Relaxed structures: MgS/ZnS0.3125Se0.6875 on GaAs(001)

Each layer is strained to the substrate's lattice, and an alloy is one quasirandom cell.

A superlattice of the two layers (Mg24S33Se15Zn24), relaxed in r2SCAN:
96
Lattice="7.9917 0 0 0 7.9917 0 0 0 33.263" pbc="T T T"
Mg 0.01 4 0.652
Mg 3.985 4.057 0.711
Mg 3.994 7.929 0.744
Mg 0 7.984 0.686
S 1.981 4.008 2.106
S 6.01 4.008 2.086
S 1.981 7.979 2.123
S 6.01 7.979 2.118
Mg 1.995 2.002 3.511
Mg 5.996 2.006 3.504
Mg 1.984 5.989 3.537
Mg 6.007 5.985 3.53
S 3.997 2.001 4.918
S 7.989 2.001 4.925
S 3.998 5.991 4.927
S 7.989 5.991 4.952
Mg 3.996 0.003 6.335
Mg 7.991 0.007 6.345
Mg 0 3.989 6.349
Mg 3.996 3.994 6.339
S 2 0.002 7.752
S 5.991 0.002 7.751
S 2 3.995 7.753
S 5.991 3.995 7.752
Mg 1.998 1.999 9.167
Mg 5.993 1.999 9.164
Mg 1.998 5.994 9.164
Mg 5.993 5.994 9.161
S 3.998 2.002 10.573
S 7.99 2.002 10.574
S 3.998 5.992 10.573
S 7.99 5.992 10.574
Mg 3.998 0.002 11.978
Mg 7.989 0.001 11.981
Mg 4.003 3.995 11.989
Mg 7.985 3.996 11.993
S 2 0.004 13.381
S 5.992 0.004 13.39
S 2 3.994 13.39
S 5.992 3.994 13.417
Mg 2 1.995 14.798
Mg 5.993 1.985 14.822
Mg 2.007 5.999 14.786
Mg 5.986 6.009 14.81
S 0.013 1.981 16.212
S 3.984 1.981 16.22
S 0.013 6.015 16.182
S 3.984 6.012 16.215
Zn 0.009 4.013 17.432
Zn 3.938 0 17.527
Zn 3.99 3.997 17.461
Zn 0.059 7.977 17.503
Se 6.009 4.013 18.848
Se 1.986 4.009 18.856
S 1.986 7.978 18.858
Se 6.006 7.982 18.873
Zn 1.937 1.937 20.176
Zn 6.067 2.013 20.245
Zn 1.991 6.052 20.228
Zn 6.001 5.987 20.295
S 0.027 2.004 21.549
Se 3.979 2.005 21.538
S 0.022 5.993 21.543
S 3.974 5.989 21.533
Zn 0.067 4.006 22.843
Zn 3.99 7.928 22.849
Zn 0.009 7.989 22.806
Zn 3.926 4.061 22.89
S 1.986 4.007 24.22
Se 6.003 4.007 24.222
Se 1.989 7.984 24.236
Se 6.005 7.981 24.227
Zn 5.992 1.996 25.63
Zn 1.996 2.07 25.564
Zn 1.991 5.925 25.577
Zn 6.001 5.996 25.653
Se 0.021 1.995 27.021
Se 3.972 1.998 27.022
Se 0.025 5.988 27.024
Se 3.971 5.99 27.027
Zn 0.004 3.997 28.427
Zn 3.989 3.991 28.441
Zn 0.077 7.978 28.448
Zn 3.917 0 28.459
Se 1.988 4.001 29.844
Se 6.001 4.004 29.836
S 1.988 7.976 29.822
Se 6.001 7.978 29.79
Zn 1.932 1.924 31.159
Zn 6.063 1.978 31.206
Zn 1.992 6.056 31.21
Zn 5.994 6.009 31.254
S 0.014 1.978 32.522
Se 3.985 1.979 32.521
S 0.009 6.01 32.513
S 3.983 6.011 32.51
